Relaxed surfaces of TaZn10Al11Cu2Pd24 (P-3m1)

Miller indices refer to the conventional cell with roughly a = 8.6 Å, c = 10.5 Å. A slab's termination, or an adsorbate's site, needn't be the most stable one. Unless it was free, the lattice is the bulk crystal's, which may come from another functional.

A (11-20) slab (22 Al, 4 Cu, 48 Pd, 2 Ta and 20 Zn atoms), relaxed in RPBE with the first 48 atoms held:
96
Lattice="10.7472 0 0 0 15.198 0 0 0 21.5377" pbc="T T F"
Pd 0.886 1.264 9.639
Zn 3.593 1.255 9.624
Zn 0 3.8 9.644
Al 5.374 3.8 9.644
Pd 8.045 3.814 9.618
Al 1.841 6.3 9.587
Pd 4.493 6.313 9.611
Pd 9.862 6.335 9.648
Pd 0.886 8.863 9.648
Pd 6.255 8.885 9.611
Al 8.906 8.898 9.587
Zn 0 11.399 9.644
Pd 2.702 11.384 9.618
Al 5.374 11.399 9.644
Zn 7.154 13.943 9.624
Pd 9.862 13.934 9.639
Pd 6.255 1.286 9.677
Al 8.906 1.299 9.7
Pd 2.702 3.785 9.67
Zn 7.154 6.344 9.663
Zn 3.593 8.854 9.663
Pd 8.045 11.413 9.67
Al 1.841 13.899 9.7
Pd 4.493 13.912 9.677
Zn 0 0 11.837
Pd 2.702 0.03 11.837
Al 5.374 0 11.837
Al 1.839 2.533 11.837
Pd 4.483 2.533 11.837
Cu 7.213 2.533 11.837
Pd 9.901 2.533 11.837
Pd 6.255 5.028 11.837
Al 8.906 5 11.837
Pd 0.886 5.072 11.837
Zn 3.593 5.089 11.837
Ta 0 7.599 11.837
Pd 2.652 7.599 11.837
Zn 5.374 7.599 11.837
Pd 8.095 7.599 11.837
Zn 7.154 10.109 11.837
Pd 9.862 10.126 11.837
Al 1.841 10.198 11.837
Pd 4.493 10.17 11.837
Pd 0.846 12.665 11.837
Cu 3.534 12.665 11.837
Pd 6.264 12.665 11.837
Al 8.909 12.665 11.837
Pd 8.045 15.168 11.837
Zn 7.152 2.536 7.297
Zn 0 7.599 7.288
Zn 3.596 12.662 7.297
Zn 5.374 0 7.374
Al 1.807 2.562 7.426
Cu 3.534 5.054 7.442
Al 8.9 5.079 7.417
Al 1.848 10.119 7.417
Cu 7.213 10.144 7.442
Al 8.94 12.636 7.426
Ta 0 0 7.453
Pd 8.103 0.017 7.543
Pd 0.81 5.031 7.521
Pd 6.281 5.086 7.545
Pd 2.703 7.638 7.532
Al 5.374 7.599 7.47
Pd 8.044 7.56 7.532
Pd 4.466 10.112 7.545
Pd 9.937 10.167 7.521
Pd 2.644 15.181 7.543
Pd 4.468 2.54 7.56
Pd 9.846 2.53 7.558
Pd 0.902 12.668 7.558
Pd 6.279 12.658 7.56
Pd 0.903 1.248 13.924
Pd 6.269 1.276 13.923
Pd 2.721 3.802 13.945
Pd 8.071 3.796 13.948
Pd 2.676 11.402 13.948
Pd 8.027 11.396 13.945
Pd 4.478 13.922 13.923
Pd 9.844 13.95 13.924
Al 8.937 1.281 13.957
Al 5.405 3.787 13.979
Al 1.834 6.31 14.046
Pd 4.466 6.282 13.976
Pd 9.884 6.349 13.979
Pd 0.863 8.849 13.979
Pd 6.281 8.916 13.976
Al 8.913 8.888 14.046
Al 5.343 11.411 13.979
Al 1.81 13.917 13.957
Zn 3.588 1.253 14.194
Zn 0.019 3.768 14.194
Zn 7.143 6.336 14.163
Zn 3.604 8.862 14.163
Zn 10.728 11.43 14.194
Zn 7.159 13.945 14.194

A (11-20) slab (22 Al, 4 Cu, 48 Pd, 2 Ta and 20 Zn atoms), relaxed in RPBE with the first 48 atoms held:
96
Lattice="10.7472 0 0 0 15.198 0 0 0 21.5377" pbc="T T F"
Zn 7.152 2.536 6.047
Zn 0 7.599 6.038
Zn 3.596 12.662 6.047
Zn 5.374 0 6.124
Ta 0 0 6.203
Al 1.807 2.562 6.176
Cu 3.534 5.054 6.192
Al 8.9 5.079 6.167
Al 5.374 7.599 6.22
Al 1.848 10.119 6.167
Cu 7.213 10.144 6.192
Al 8.94 12.636 6.176
Pd 8.103 0.017 6.293
Pd 4.468 2.54 6.31
Pd 9.846 2.53 6.308
Pd 0.81 5.031 6.271
Pd 6.281 5.086 6.295
Pd 2.703 7.638 6.282
Pd 8.044 7.56 6.282
Pd 4.466 10.112 6.295
Pd 9.937 10.167 6.271
Pd 0.902 12.668 6.308
Pd 6.279 12.658 6.31
Pd 2.644 15.181 6.293
Al 1.841 6.3 8.337
Al 8.906 8.898 8.337
Pd 0.886 1.264 8.389
Zn 3.593 1.255 8.374
Pd 6.255 1.286 8.427
Zn 0 3.8 8.394
Pd 2.702 3.785 8.42
Al 5.374 3.8 8.394
Pd 8.045 3.814 8.368
Pd 4.493 6.313 8.361
Zn 7.154 6.344 8.413
Pd 9.862 6.335 8.398
Pd 0.886 8.863 8.398
Zn 3.593 8.854 8.413
Pd 6.255 8.885 8.361
Zn 0 11.399 8.394
Pd 2.702 11.384 8.368
Al 5.374 11.399 8.394
Pd 8.045 11.413 8.42
Pd 4.493 13.912 8.427
Zn 7.154 13.943 8.374
Pd 9.862 13.934 8.389
Al 8.906 1.299 8.45
Al 1.841 13.899 8.45
Pd 2.704 0.016 10.526
Pd 4.479 2.521 10.535
Cu 7.198 2.537 10.543
Pd 9.901 2.555 10.541
Pd 0.909 5.061 10.513
Pd 6.294 5.053 10.525
Pd 2.66 7.598 10.51
Pd 8.087 7.6 10.51
Pd 4.454 10.145 10.525
Pd 9.838 10.137 10.513
Pd 0.846 12.643 10.541
Cu 3.549 12.661 10.543
Pd 6.268 12.677 10.535
Pd 8.044 15.182 10.526
Zn 0 0 10.572
Al 5.374 0 10.588
Al 8.941 5.029 10.599
Zn 3.609 5.076 10.568
Ta 0 7.599 10.649
Zn 5.374 7.599 10.577
Zn 7.138 10.122 10.568
Al 1.806 10.169 10.599
Al 1.834 2.513 10.658
Al 8.913 12.685 10.658
Pd 6.272 1.287 12.645
Pd 4.475 13.911 12.645
Pd 0.894 1.229 12.681
Al 8.933 1.287 12.669
Pd 2.748 3.805 12.694
Al 5.424 3.796 12.671
Pd 8.079 3.798 12.662
Pd 4.48 6.281 12.699
Pd 6.267 8.917 12.699
Pd 2.669 11.4 12.662
Al 5.323 11.402 12.671
Pd 7.999 11.393 12.694
Al 1.814 13.911 12.669
Pd 9.853 13.969 12.681
Al 1.86 6.303 12.76
Pd 9.891 6.337 12.752
Pd 0.856 8.861 12.752
Al 8.888 8.895 12.76
Zn 3.589 1.241 12.913
Zn 0.036 3.763 12.912
Zn 7.153 6.345 12.881
Zn 3.594 8.853 12.881
Zn 10.711 11.435 12.912
Zn 7.158 13.957 12.913

A (11-20) slab (22 Al, 4 Cu, 48 Pd, 2 Ta and 20 Zn atoms), relaxed in RPBE with the first 48 atoms held:
96
Lattice="10.7472 0 0 0 15.198 0 0 0 21.5377" pbc="T T F"
Zn 3.588 1.253 6.094
Zn 0.019 3.768 6.094
Zn 7.143 6.336 6.125
Zn 3.604 8.862 6.125
Zn 10.728 11.43 6.094
Zn 7.159 13.945 6.094
Al 1.834 6.31 6.242
Al 8.913 8.888 6.242
Al 8.937 1.281 6.331
Pd 2.721 3.802 6.343
Al 5.405 3.787 6.309
Pd 8.071 3.796 6.34
Pd 4.466 6.282 6.312
Pd 9.884 6.349 6.309
Pd 0.863 8.849 6.309
Pd 6.281 8.916 6.312
Pd 2.676 11.402 6.34
Al 5.343 11.411 6.309
Pd 8.027 11.396 6.343
Al 1.81 13.917 6.331
Pd 0.903 1.248 6.364
Pd 6.269 1.276 6.365
Pd 4.478 13.922 6.365
Pd 9.844 13.95 6.364
Zn 0 0 8.45
Pd 2.702 0.03 8.45
Al 5.374 0 8.45
Al 1.839 2.533 8.45
Pd 4.483 2.533 8.45
Cu 7.213 2.533 8.45
Pd 9.901 2.533 8.45
Pd 6.255 5.028 8.45
Al 8.906 5 8.45
Pd 0.886 5.072 8.45
Zn 3.593 5.089 8.45
Ta 0 7.599 8.45
Pd 2.652 7.599 8.45
Zn 5.374 7.599 8.45
Pd 8.095 7.599 8.45
Zn 7.154 10.109 8.45
Pd 9.862 10.126 8.45
Al 1.841 10.198 8.45
Pd 4.493 10.17 8.45
Pd 0.846 12.665 8.45
Cu 3.534 12.665 8.45
Pd 6.264 12.665 8.45
Al 8.909 12.665 8.45
Pd 8.045 15.168 8.45
Pd 0.851 1.232 10.614
Zn 3.568 1.263 10.618
Pd 6.251 1.265 10.584
Al 8.895 1.295 10.582
Pd 2.664 3.792 10.579
Al 5.363 3.787 10.639
Pd 8.041 3.797 10.605
Zn 10.736 3.79 10.612
Pd 4.445 6.295 10.622
Zn 7.13 6.345 10.599
Pd 9.842 6.317 10.618
Pd 0.905 8.881 10.618
Zn 3.617 8.853 10.599
Pd 6.302 8.903 10.622
Zn 0.011 11.408 10.612
Pd 2.707 11.401 10.605
Al 5.384 11.411 10.639
Pd 8.083 11.406 10.579
Al 1.852 13.903 10.582
Pd 4.496 13.933 10.584
Zn 7.18 13.935 10.618
Pd 9.896 13.966 10.614
Al 1.793 6.313 10.748
Al 8.954 8.885 10.748
Pd 8.099 0.002 12.725
Pd 4.441 2.533 12.697
Pd 9.825 2.52 12.707
Pd 6.247 5.075 12.708
Pd 8.029 7.532 12.742
Pd 2.719 7.666 12.742
Pd 4.501 10.123 12.708
Pd 0.922 12.678 12.707
Pd 6.306 12.666 12.697
Pd 2.648 15.196 12.725
Ta 0 0 12.831
Al 1.786 2.558 12.834
Pd 0.763 5.008 12.762
Cu 3.494 5.054 12.809
Al 8.86 5.051 12.842
Al 5.374 7.599 12.756
Al 1.888 10.147 12.842
Cu 7.253 10.144 12.809
Pd 9.984 10.19 12.762
Al 8.962 12.64 12.834
Zn 5.374 0 12.894
Zn 7.131 2.528 12.958
Zn 0 7.599 12.964
Zn 3.616 12.67 12.958

A (11-20) slab with H added as an adsorbate (22 Al, 4 Cu, 1 H, 48 Pd, 2 Ta and 20 Zn atoms), relaxed in RPBE with the first 48 atoms held:
97
Lattice="10.7472 0 0 0 15.198 0 0 0 21.5377" pbc="T T F"
Zn 3.588 1.253 6.094
Zn 0.019 3.768 6.094
Zn 7.143 6.336 6.125
Zn 3.604 8.862 6.125
Zn 10.728 11.43 6.094
Zn 7.159 13.945 6.094
Al 1.834 6.31 6.242
Al 8.913 8.888 6.242
Al 8.937 1.281 6.331
Pd 2.721 3.802 6.343
Al 5.405 3.787 6.309
Pd 8.071 3.796 6.34
Pd 4.466 6.282 6.312
Pd 9.884 6.349 6.309
Pd 0.863 8.849 6.309
Pd 6.281 8.916 6.312
Pd 2.676 11.402 6.34
Al 5.343 11.411 6.309
Pd 8.027 11.396 6.343
Al 1.81 13.917 6.331
Pd 0.903 1.248 6.364
Pd 6.269 1.276 6.365
Pd 4.478 13.922 6.365
Pd 9.844 13.95 6.364
Zn 0 0 8.45
Pd 2.702 0.03 8.45
Al 5.374 0 8.45
Al 1.839 2.533 8.45
Pd 4.483 2.533 8.45
Cu 7.213 2.533 8.45
Pd 9.901 2.533 8.45
Pd 6.255 5.028 8.45
Al 8.906 5 8.45
Pd 0.886 5.072 8.45
Zn 3.593 5.089 8.45
Ta 0 7.599 8.45
Pd 2.652 7.599 8.45
Zn 5.374 7.599 8.45
Pd 8.095 7.599 8.45
Zn 7.154 10.109 8.45
Pd 9.862 10.126 8.45
Al 1.841 10.198 8.45
Pd 4.493 10.17 8.45
Pd 0.846 12.665 8.45
Cu 3.534 12.665 8.45
Pd 6.264 12.665 8.45
Al 8.909 12.665 8.45
Pd 8.045 15.168 8.45
Pd 0.869 1.251 10.61
Zn 3.575 1.27 10.611
Pd 6.262 1.264 10.58
Al 8.929 1.271 10.582
Zn 0.003 3.791 10.603
Pd 2.686 3.81 10.578
Al 5.376 3.788 10.636
Pd 8.048 3.785 10.605
Pd 4.453 6.306 10.624
Zn 7.137 6.337 10.597
Pd 9.842 6.315 10.616
Pd 0.905 8.883 10.616
Zn 3.61 8.862 10.597
Pd 6.294 8.893 10.624
Pd 2.698 11.413 10.605
Al 5.371 11.411 10.637
Pd 8.061 11.388 10.578
Zn 10.744 11.407 10.603
Al 1.819 13.927 10.582
Pd 4.485 13.934 10.58
Zn 7.172 13.928 10.611
Pd 9.878 13.948 10.611
Al 1.799 6.319 10.74
Al 8.947 8.88 10.739
Pd 2.632 0.01 12.7
Pd 4.448 2.533 12.692
Pd 9.843 2.504 12.685
Pd 0.776 5.014 12.75
Pd 6.26 5.073 12.708
Pd 8.033 7.525 12.74
Pd 2.714 7.675 12.74
Pd 4.485 10.127 12.709
Pd 9.97 10.183 12.749
Pd 0.902 12.694 12.684
Pd 6.298 12.666 12.693
Pd 8.114 15.19 12.701
Al 1.788 2.56 12.799
Al 8.877 5.033 12.836
Cu 3.513 5.065 12.813
Al 5.373 7.6 12.764
Cu 7.232 10.135 12.813
Al 1.869 10.165 12.836
Al 8.959 12.636 12.799
Zn 5.372 0.001 12.896
Zn 7.14 2.518 12.944
Zn 3.604 12.683 12.946
Zn 0 7.599 12.958
Ta 0 -0.001 13.1
H 0 15.195 14.877

A (11-20) slab with H added as an adsorbate (22 Al, 4 Cu, 1 H, 48 Pd, 2 Ta and 20 Zn atoms), relaxed in RPBE with the first 48 atoms held:
97
Lattice="10.7472 0 0 0 15.198 0 0 0 21.5377" pbc="T T F"
Zn 3.588 1.253 6.094
Zn 0.019 3.768 6.094
Zn 7.143 6.336 6.125
Zn 3.604 8.862 6.125
Zn 10.728 11.43 6.094
Zn 7.159 13.945 6.094
Al 1.834 6.31 6.242
Al 8.913 8.888 6.242
Al 8.937 1.281 6.331
Pd 2.721 3.802 6.343
Al 5.405 3.787 6.309
Pd 8.071 3.796 6.34
Pd 4.466 6.282 6.312
Pd 9.884 6.349 6.309
Pd 0.863 8.849 6.309
Pd 6.281 8.916 6.312
Pd 2.676 11.402 6.34
Al 5.343 11.411 6.309
Pd 8.027 11.396 6.343
Al 1.81 13.917 6.331
Pd 0.903 1.248 6.364
Pd 6.269 1.276 6.365
Pd 4.478 13.922 6.365
Pd 9.844 13.95 6.364
Zn 0 0 8.45
Pd 2.702 0.03 8.45
Al 5.374 0 8.45
Al 1.839 2.533 8.45
Pd 4.483 2.533 8.45
Cu 7.213 2.533 8.45
Pd 9.901 2.533 8.45
Pd 6.255 5.028 8.45
Al 8.906 5 8.45
Pd 0.886 5.072 8.45
Zn 3.593 5.089 8.45
Ta 0 7.599 8.45
Pd 2.652 7.599 8.45
Zn 5.374 7.599 8.45
Pd 8.095 7.599 8.45
Zn 7.154 10.109 8.45
Pd 9.862 10.126 8.45
Al 1.841 10.198 8.45
Pd 4.493 10.17 8.45
Pd 0.846 12.665 8.45
Cu 3.534 12.665 8.45
Pd 6.264 12.665 8.45
Al 8.909 12.665 8.45
Pd 8.045 15.168 8.45
Pd 0.834 1.245 10.62
Zn 3.551 1.28 10.62
Pd 6.236 1.283 10.581
Al 8.875 1.299 10.578
Pd 2.648 3.811 10.578
Al 5.345 3.803 10.642
Pd 8.022 3.805 10.608
Zn 10.718 3.8 10.612
Pd 4.432 6.314 10.621
Pd 9.832 6.327 10.617
Zn 7.119 6.356 10.599
Pd 0.883 8.886 10.614
Zn 3.608 8.884 10.614
Pd 6.281 8.914 10.608
Pd 2.697 11.42 10.615
Al 5.362 11.425 10.611
Pd 8.059 11.409 10.575
Zn 10.739 11.415 10.609
Al 1.832 13.921 10.585
Pd 4.479 13.943 10.592
Zn 7.154 13.93 10.635
Pd 9.883 13.974 10.614
Al 8.923 8.901 10.749
Al 1.787 6.329 10.759
Pd 2.608 0.037 12.73
Pd 8.053 0.005 12.727
Pd 9.783 2.534 12.706
Pd 4.407 2.564 12.702
Pd 6.227 5.102 12.71
Al 5.36 7.639 12.748
Pd 8.01 7.557 12.738
Pd 2.715 7.718 12.746
Pd 9.931 10.203 12.75
Pd 0.873 12.699 12.708
Pd 6.212 12.657 12.742
Ta 10.704 0.02 12.832
Al 1.747 2.584 12.832
Pd 0.734 5.026 12.761
Cu 3.471 5.089 12.803
Al 8.836 5.073 12.84
Al 1.828 10.171 12.842
Pd 4.468 10.214 12.751
Al 8.914 12.656 12.82
Zn 5.333 0.036 12.895
Cu 7.198 10.154 12.859
Zn 7.093 2.547 12.956
Zn 10.728 7.624 12.955
Zn 3.529 12.735 12.959
H 5.876 11.068 13.646

A (11-20) slab with H added as an adsorbate (22 Al, 4 Cu, 1 H, 48 Pd, 2 Ta and 20 Zn atoms), relaxed in RPBE with the first 48 atoms held:
97
Lattice="10.7472 0 0 0 15.198 0 0 0 21.5377" pbc="T T F"
Zn 3.588 1.253 6.094
Zn 0.019 3.768 6.094
Zn 7.143 6.336 6.125
Zn 3.604 8.862 6.125
Zn 10.728 11.43 6.094
Zn 7.159 13.945 6.094
Al 1.834 6.31 6.242
Al 8.913 8.888 6.242
Al 8.937 1.281 6.331
Pd 2.721 3.802 6.343
Al 5.405 3.787 6.309
Pd 8.071 3.796 6.34
Pd 4.466 6.282 6.312
Pd 9.884 6.349 6.309
Pd 0.863 8.849 6.309
Pd 6.281 8.916 6.312
Pd 2.676 11.402 6.34
Al 5.343 11.411 6.309
Pd 8.027 11.396 6.343
Al 1.81 13.917 6.331
Pd 0.903 1.248 6.364
Pd 6.269 1.276 6.365
Pd 4.478 13.922 6.365
Pd 9.844 13.95 6.364
Zn 0 0 8.45
Pd 2.702 0.03 8.45
Al 5.374 0 8.45
Al 1.839 2.533 8.45
Pd 4.483 2.533 8.45
Cu 7.213 2.533 8.45
Pd 9.901 2.533 8.45
Pd 6.255 5.028 8.45
Al 8.906 5 8.45
Pd 0.886 5.072 8.45
Zn 3.593 5.089 8.45
Ta 0 7.599 8.45
Pd 2.652 7.599 8.45
Zn 5.374 7.599 8.45
Pd 8.095 7.599 8.45
Zn 7.154 10.109 8.45
Pd 9.862 10.126 8.45
Al 1.841 10.198 8.45
Pd 4.493 10.17 8.45
Pd 0.846 12.665 8.45
Cu 3.534 12.665 8.45
Pd 6.264 12.665 8.45
Al 8.909 12.665 8.45
Pd 8.045 15.168 8.45
Pd 0.825 1.24 10.619
Zn 3.551 1.265 10.611
Pd 6.248 1.279 10.601
Al 8.886 1.298 10.562
Pd 2.656 3.797 10.576
Al 5.34 3.806 10.649
Pd 8.03 3.792 10.625
Zn 10.717 3.787 10.635
Pd 4.445 6.309 10.619
Pd 9.841 6.331 10.614
Zn 7.131 6.356 10.596
Pd 0.897 8.887 10.614
Zn 3.608 8.862 10.597
Pd 6.29 8.915 10.618
Pd 2.695 11.403 10.608
Al 5.376 11.422 10.642
Pd 8.066 11.417 10.576
Zn 10.743 11.414 10.607
Al 1.84 13.905 10.579
Pd 4.48 13.933 10.576
Zn 7.169 13.953 10.636
Pd 9.872 13.975 10.618
Al 1.79 6.311 10.749
Al 8.944 8.902 10.732
Pd 8.049 0.053 12.741
Pd 4.391 2.531 12.697
Pd 6.238 5.128 12.714
Pd 8.032 7.564 12.733
Pd 2.71 7.674 12.737
Pd 4.481 10.139 12.709
Pd 0.91 12.671 12.703
Pd 6.292 12.68 12.708
Pd 2.644 15.194 12.722
Pd 9.74 2.549 12.753
Al 1.747 2.557 12.816
Pd 0.758 5.011 12.768
Cu 3.492 5.066 12.799
Al 8.861 5.091 12.837
Al 5.367 7.632 12.751
Al 1.865 10.143 12.846
Cu 7.228 10.158 12.805
Pd 9.961 10.192 12.755
Al 8.949 12.654 12.819
Ta 0.012 15.182 12.824
Zn 5.343 0.002 12.892
Zn 7.03 2.596 12.913
Zn 10.741 7.609 12.962
Zn 3.601 12.677 12.958
H 9.395 0.999 13.863

A (11-20) slab with N added as an adsorbate (22 Al, 4 Cu, 1 N, 48 Pd, 2 Ta and 20 Zn atoms), relaxed in RPBE with the first 48 atoms held:
97
Lattice="10.7472 0 0 0 15.198 0 0 0 21.5377" pbc="T T F"
Zn 3.588 1.253 6.094
Zn 0.019 3.768 6.094
Zn 7.143 6.336 6.125
Zn 3.604 8.862 6.125
Zn 10.728 11.43 6.094
Zn 7.159 13.945 6.094
Al 1.834 6.31 6.242
Al 8.913 8.888 6.242
Al 8.937 1.281 6.331
Pd 2.721 3.802 6.343
Al 5.405 3.787 6.309
Pd 8.071 3.796 6.34
Pd 4.466 6.282 6.312
Pd 9.884 6.349 6.309
Pd 0.863 8.849 6.309
Pd 6.281 8.916 6.312
Pd 2.676 11.402 6.34
Al 5.343 11.411 6.309
Pd 8.027 11.396 6.343
Al 1.81 13.917 6.331
Pd 0.903 1.248 6.364
Pd 6.269 1.276 6.365
Pd 4.478 13.922 6.365
Pd 9.844 13.95 6.364
Zn 0 0 8.45
Pd 2.702 0.03 8.45
Al 5.374 0 8.45
Al 1.839 2.533 8.45
Pd 4.483 2.533 8.45
Cu 7.213 2.533 8.45
Pd 9.901 2.533 8.45
Pd 6.255 5.028 8.45
Al 8.906 5 8.45
Pd 0.886 5.072 8.45
Zn 3.593 5.089 8.45
Ta 0 7.599 8.45
Pd 2.652 7.599 8.45
Zn 5.374 7.599 8.45
Pd 8.095 7.599 8.45
Zn 7.154 10.109 8.45
Pd 9.862 10.126 8.45
Al 1.841 10.198 8.45
Pd 4.493 10.17 8.45
Pd 0.846 12.665 8.45
Cu 3.534 12.665 8.45
Pd 6.264 12.665 8.45
Al 8.909 12.665 8.45
Pd 8.045 15.168 8.45
Pd 0.874 1.207 10.613
Zn 3.577 1.258 10.612
Pd 6.263 1.275 10.574
Al 8.941 1.297 10.619
Pd 2.648 3.779 10.609
Al 5.365 3.795 10.62
Pd 8.044 3.794 10.618
Zn 10.74 3.773 10.633
Pd 4.439 6.288 10.629
Pd 9.84 6.331 10.607
Zn 7.126 6.354 10.597
Pd 0.891 8.9 10.608
Zn 3.605 8.852 10.592
Pd 6.285 8.904 10.622
Zn 0.008 11.424 10.614
Pd 2.711 11.397 10.611
Al 5.382 11.41 10.647
Pd 8.07 11.401 10.581
Al 1.821 13.889 10.568
Pd 4.505 13.913 10.561
Zn 7.175 13.938 10.611
Pd 9.867 13.95 10.583
Al 1.805 6.33 10.694
Al 8.944 8.898 10.731
Pd 2.739 15.063 12.646
Pd 4.421 2.547 12.679
Pd 0.79 5.124 12.714
Pd 6.221 5.101 12.709
Pd 7.998 7.582 12.737
Pd 2.684 7.663 12.726
Pd 4.478 10.103 12.709
Pd 0.928 12.691 12.716
Pd 6.308 12.679 12.701
Pd 8.12 15.193 12.696
Pd 9.642 2.723 12.766
Cu 3.482 5.057 12.832
Al 8.818 5.151 12.818
Al 5.337 7.596 12.761
Al 1.858 10.151 12.84
Cu 7.222 10.168 12.81
Pd 9.959 10.217 12.753
Al 8.972 12.663 12.806
Zn 5.404 0.002 12.875
Zn 7.048 2.527 12.946
Al 1.8 2.631 12.913
Ta 0.046 0.117 12.99
Zn 10.711 7.656 12.973
Zn 3.629 12.616 12.979
N 0.556 1.637 13.932
